Relaxed structures: MoSTe on PtTeSe

In the stack, the two sheets are strained by up to about 3% to share a cell.

The stack (Mo4Pt3S4Se3Te7), relaxed in r2SCAN+rVV10:
21
Lattice="6.6728 0 0 3.3364 5.7788 0 0 0 23.7144" pbc="T T F"
Te 7.783 1.926 7.01
Te 4.45 3.855 7.009
Te 7.786 5.777 7.009
Pt 0 0 8.421
Pt 3.337 1.926 8.411
Pt 6.673 3.852 8.419
Se 2.229 0.008 9.713
Se 5.555 1.927 9.72
Se 2.226 3.844 9.718
Te 3.644 2.096 13.341
Te 6.988 2.097 13.346
Te 8.649 4.991 13.349
Te 5.312 4.979 13.354
Mo 0.31 0.171 15.249
Mo 3.645 0.171 15.248
Mo 1.979 3.061 15.246
Mo 5.315 3.056 15.247
S 3.646 2.097 16.722
S 6.984 2.097 16.723
S 5.315 4.985 16.723
S 8.651 4.987 16.723
